Relaxed structures: P63/mcm Sc5Si3(0001) on Fm-3m NiSi2(111)

1 cell of Sc5Si3(0001) on 4 of NiSi2(111), with [2-1-10] along [10-1]; the film is strained by −3.6% and −3.6% in the plane and +1.7% along its normal. The learned potential PET-MAD placed the film on the substrate, for up to three pairs of terminations. DFT then relaxed up to 6 Å on each side of the interface, with the rest of the substrate held and the rest of the film rigid, and the same atoms of each slab alone.

The interface (16 Ni, 20 Sc and 44 Si atoms), relaxed in r2SCAN+rVV10:
80
Lattice="7.6007 0 0 -3.8004 6.5824 0 0 0 35.84" pbc="T T F"
Si -0.003 2.198 6.695
Si 3.797 2.198 6.695
Si -1.903 5.489 6.695
Si 1.897 5.489 6.695
Ni 3.797 0.004 7.455
Ni 7.597 0.004 7.455
Ni 1.897 3.296 7.455
Ni 5.697 3.296 7.455
Si 1.897 1.102 8.175
Si 5.697 1.102 8.175
Si -0.003 4.393 8.175
Si 3.797 4.393 8.175
Si 3.798 0.001 9.743
Si 7.598 0.001 9.743
Si 1.898 3.292 9.743
Si 5.698 3.292 9.743
Ni 1.897 1.099 10.539
Ni 5.698 1.099 10.539
Ni -0.003 4.39 10.539
Ni 3.798 4.39 10.539
Si -0.002 2.196 11.289
Si 3.798 2.196 11.289
Si -1.902 5.487 11.289
Si 1.898 5.487 11.289
Si 1.899 1.096 12.849
Si 0.007 4.378 12.838
Si 3.802 4.397 12.84
Si 5.684 1.102 12.869
Ni -0.004 2.189 13.617
Ni 3.771 2.224 13.642
Ni -1.878 5.473 13.592
Ni 1.897 5.479 13.601
Si -3.779 6.558 14.343
Si 3.806 0.004 14.412
Si -1.895 3.303 14.428
Si 1.853 3.322 14.465
Si -0.004 2.185 15.948
Si 3.737 2.235 15.948
Si -1.77 5.44 15.944
Si 1.835 5.473 15.955
Ni -3.727 6.521 16.565
Ni 3.834 0.09 16.672
Ni 5.691 3.242 16.718
Ni 1.762 3.345 16.833
Si 5.878 0.999 17.343
Si 3.711 4.379 17.328
Si 1.86 1.183 17.444
Si -0.162 3.5 18.326
Sc 4.113 2.062 18.815
Sc -2.097 5.584 18.754
Sc 1.709 5.484 19.159
Si 6.765 1.371 19.85
Sc 1.655 2.342 20.415
Si 3.798 4.051 20.58
Si 3.179 0.038 20.708
Sc -0.948 3.972 20.853
Sc 4.815 1.713 21.85
Sc -3.242 6.356 21.77
Si 2.344 1.422 23.246
Sc 2.606 4.066 23.285
Si -2.258 4.077 23.355
Sc -0.11 5.663 23.455
Si 6.131 0.113 23.599
Sc -0.088 2.481 23.576
Sc 4.604 1.897 24.915
Sc -2.996 6.285 24.913
Si 3.097 0.12 26.385
Si -0.703 1.482 26.378
Sc 1.724 2.501 26.356
Sc -1.032 4.093 26.355
Si 3.819 4.093 26.386
Sc 1.725 5.685 26.358
Sc 4.606 1.895 27.912
Sc -2.997 6.289 27.91
Si 6.063 0.032 29.138
Si 2.264 1.567 29.133
Si -2.111 4.092 29.125
Sc -0.172 2.401 29.197
Sc 2.759 4.091 29.21
Sc -0.172 5.784 29.206

The strained slab of P63/mcm Sc5Si3(0001) alone (20 Sc and 12 Si atoms), relaxed in r2SCAN+rVV10:
32
Lattice="7.6007 0 0 -3.8004 6.5824 0 0 0 24" pbc="T T F"
Sc 4.584 1.865 6.837
Sc -3.024 6.262 6.837
Si 3.062 0.112 8.182
Si -0.738 1.435 8.189
Si 3.818 4.064 8.178
Sc 1.722 2.435 8.574
Sc -1.102 4.065 8.574
Sc 1.722 5.694 8.571
Sc 4.581 1.872 9.803
Sc -3.02 6.258 9.803
Si 6.092 0.1 11.307
Si 2.293 1.447 11.308
Si -2.243 4.065 11.31
Sc -0.134 2.481 11.389
Sc 2.608 4.065 11.391
Sc -0.133 5.648 11.389
Sc 4.58 1.87 12.826
Sc -3.02 6.258 12.824
Si 3.073 0.093 14.296
Si -0.727 1.454 14.289
Sc 1.7 2.474 14.267
Sc -1.056 4.066 14.266
Si 3.795 4.065 14.297
Sc 1.701 5.657 14.269
Sc 4.582 1.868 15.823
Sc -3.021 6.261 15.821
Si 6.039 0.005 17.049
Si 2.24 1.539 17.044
Si -2.135 4.065 17.036
Sc -0.196 2.373 17.108
Sc 2.735 4.063 17.121
Sc -0.196 5.757 17.117

The interface (16 Ni, 20 Sc and 44 Si atoms), relaxed in r2SCAN+rVV10:
80
Lattice="7.6007 0 0 -3.8004 6.5824 0 0 0 38.4" pbc="T T F"
Si -0.003 2.198 7.512
Si 3.797 2.198 7.512
Si -1.903 5.489 7.512
Si 1.897 5.489 7.512
Ni 3.797 0.004 8.272
Ni 7.597 0.004 8.272
Ni 1.897 3.296 8.272
Ni 5.697 3.296 8.272
Si 1.897 1.102 8.992
Si 5.697 1.102 8.992
Si -0.003 4.393 8.992
Si 3.797 4.393 8.992
Si 3.798 0.001 10.56
Si 7.598 0.001 10.56
Si 1.898 3.292 10.56
Si 5.698 3.292 10.56
Ni 1.897 1.099 11.356
Ni 5.698 1.099 11.356
Ni -0.003 4.39 11.356
Ni 3.798 4.39 11.356
Si -0.002 2.196 12.106
Si 3.798 2.196 12.106
Si -1.902 5.487 12.106
Si 1.898 5.487 12.106
Si 1.902 1.083 13.674
Si 5.711 1.108 13.674
Si 0 4.389 13.652
Si 3.785 4.393 13.674
Ni 0.023 2.214 14.433
Ni 3.798 2.195 14.417
Ni -1.898 5.455 14.433
Ni 1.869 5.499 14.434
Si 7.598 0.001 15.163
Si -1.889 3.271 15.252
Si 1.909 3.315 15.254
Si -0.028 6.582 15.254
Si 3.803 2.193 16.707
Si 0.036 2.231 16.798
Si -1.884 5.437 16.799
Si 1.852 5.494 16.798
Ni 3.8 6.581 17.392
Ni 3.738 0.014 17.551
Ni 5.72 3.231 17.551
Ni 1.946 3.336 17.552
Si 5.826 0.95 18.354
Si 1.707 1.058 18.36
Si 0.001 4.388 18.385
Si 3.865 4.573 18.361
Sc 3.798 2.193 19.361
Sc -0.935 2.806 20.648
Sc 1.827 4.361 20.664
Sc -0.899 5.976 20.656
Si 5.351 0.457 20.788
Si 1.524 1.707 20.793
Si 4.519 4.4 20.798
Sc 3.796 6.579 22.149
Sc 3.8 2.185 22.213
Si 2.279 0.419 23.642
Si 6.09 1.76 23.646
Si 3.024 4.388 23.638
Sc 0.907 2.811 23.676
Sc -1.819 4.383 23.671
Sc 0.905 5.956 23.68
Sc 3.797 2.188 25.149
Sc 3.798 6.576 25.151
Si 5.284 0.414 26.612
Si 1.518 1.787 26.612
Sc -0.916 2.796 26.567
Sc 1.828 4.387 26.576
Si 4.588 4.364 26.618
Sc -0.923 5.966 26.572
Sc 7.597 0 28.029
Sc 3.797 2.182 28.188
Sc 0.956 2.78 29.367
Sc -1.867 4.351 29.358
Sc 0.903 6.01 29.374
Si 2.227 0.379 29.594
Si 6.148 1.73 29.598
Si 3.019 4.452 29.576
Sc 3.791 6.571 30.97

The strained slab of P63/mcm Sc5Si3(0001) alone (20 Sc and 12 Si atoms), relaxed in r2SCAN+rVV10:
32
Lattice="7.6007 0 0 -3.8004 6.5824 0 0 0 25.6" pbc="T T F"
Sc 3.788 2.186 6.946
Si 5.257 0.433 8.281
Si 1.541 1.794 8.297
Si 4.578 4.333 8.283
Sc -0.929 2.738 8.564
Sc 1.872 4.404 8.57
Sc -0.968 5.998 8.572
Sc 3.788 6.572 9.741
Sc 3.797 2.187 9.877
Si 2.269 0.406 11.305
Si 6.097 1.756 11.309
Si 3.013 4.397 11.308
Sc 0.912 2.795 11.357
Sc -1.842 4.376 11.36
Sc 0.905 5.971 11.365
Sc 3.792 2.187 12.805
Sc 3.793 6.574 12.807
Sc -0.921 2.794 14.224
Sc 1.823 4.385 14.233
Sc -0.928 5.965 14.229
Si 5.279 0.412 14.269
Si 1.513 1.785 14.268
Si 4.583 4.362 14.275
Sc 3.792 6.58 15.686
Sc 3.792 2.18 15.845
Sc 0.951 2.778 17.024
Sc -1.872 4.349 17.015
Sc 0.898 6.008 17.031
Si 3.014 4.45 17.232
Si 2.222 0.377 17.251
Si 6.143 1.728 17.255
Sc 3.786 6.569 18.626

The interface (16 Ni, 20 Sc and 44 Si atoms), relaxed in r2SCAN+rVV10:
80
Lattice="7.6007 0 0 -3.8004 6.5824 0 0 0 38.4" pbc="T T F"
Si -0.003 2.198 7.667
Si 3.797 2.198 7.667
Si -1.903 5.489 7.667
Si 1.897 5.489 7.667
Ni 3.797 0.004 8.427
Ni 7.597 0.004 8.427
Ni 1.897 3.296 8.427
Ni 5.697 3.296 8.427
Si 1.897 1.102 9.148
Si 5.697 1.102 9.148
Si -0.003 4.393 9.148
Si 3.797 4.393 9.148
Si 3.798 0.001 10.715
Si 7.598 0.001 10.715
Si 1.898 3.292 10.715
Si 5.698 3.292 10.715
Ni 1.897 1.099 11.512
Ni 5.698 1.099 11.512
Ni -0.003 4.39 11.512
Ni 3.798 4.39 11.512
Si -0.002 2.196 12.261
Si 3.798 2.196 12.261
Si -1.902 5.487 12.261
Si 1.898 5.487 12.261
Si 1.907 1.099 13.838
Si 5.688 1.093 13.813
Si -0.004 4.372 13.824
Si 3.808 4.399 13.819
Ni -0.027 2.166 14.576
Ni 3.816 2.226 14.591
Ni -1.886 5.479 14.596
Ni 1.885 5.482 14.575
Si 3.797 0.026 15.37
Si -1.877 3.301 15.439
Si 1.873 3.277 15.352
Si 3.804 6.552 15.362
Si -0.005 2.128 16.931
Si 3.81 2.251 16.939
Si 1.863 5.466 16.905
Si -1.85 5.487 16.979
Ni 3.807 0.113 17.638
Ni 1.828 3.248 17.601
Ni 3.821 6.489 17.622
Ni -1.808 3.3 17.776
Si 3.737 4.314 18.345
Si 5.776 1.009 18.396
Si 1.904 1.067 18.536
Si 0.108 4.611 18.539
Sc -0.165 2.39 20.059
Si 4.885 3.385 20.203
Sc 4.366 0.676 20.586
Sc 3.434 5.856 20.562
Si 1.004 4.711 20.783
Si 1.755 0.764 20.912
Sc 2.706 3.036 21.848
Sc -1.414 4.984 21.894
Si 3.238 0.748 23.303
Si 0.246 3.377 23.346
Sc 0.497 0.768 23.421
Sc 5.405 2.301 23.497
Si 4.017 4.714 23.505
Sc 1.556 5.747 23.451
Sc 2.467 2.898 24.878
Sc -1.252 5.151 24.892
Sc 4.482 0.734 26.325
Sc -0.381 2.316 26.333
Sc 3.419 5.736 26.332
Si 1.72 0.735 26.392
Si 4.799 3.344 26.396
Si 1 4.706 26.393
Sc 2.505 2.927 27.878
Sc -1.294 5.123 27.878
Sc 0.539 0.732 29.16
Sc 5.39 2.321 29.152
Sc 1.589 5.727 29.153
Si 3.235 0.736 29.448
Si 0.241 3.395 29.448
Si 4.043 4.655 29.445
Sc 2.506 2.928 30.857
Sc -1.295 5.128 30.857

The strained slab of P63/mcm Sc5Si3(0001) alone (20 Sc and 12 Si atoms), relaxed in r2SCAN+rVV10:
32
Lattice="7.6007 0 0 -3.8004 6.5824 0 0 0 24" pbc="T T F"
Si 1.635 0.713 6.832
Sc 4.348 0.713 6.848
Sc -0.333 2.399 6.848
Si 4.824 3.261 6.834
Si 1.023 4.748 6.836
Sc 3.467 5.61 6.848
Sc 2.495 2.906 8.107
Sc -1.307 5.103 8.107
Sc 0.522 0.713 9.666
Si 3.262 0.714 9.685
Sc 5.38 2.297 9.664
Si 0.21 3.339 9.682
Si 4.011 4.669 9.682
Sc 1.579 5.711 9.666
Sc 2.495 2.909 11.164
Sc -1.307 5.1 11.165
Sc 4.47 0.713 12.592
Sc -0.394 2.294 12.6
Sc 3.406 5.714 12.599
Si 1.707 0.714 12.659
Si 4.786 3.323 12.663
Si 0.987 4.685 12.66
Sc 2.492 2.906 14.144
Sc -1.306 5.102 14.145
Sc 0.526 0.711 15.427
Sc 5.378 2.3 15.419
Sc 1.576 5.706 15.419
Si 3.223 0.715 15.715
Si 0.228 3.374 15.714
Si 4.031 4.633 15.712
Sc 2.494 2.907 17.124
Sc -1.308 5.107 17.124
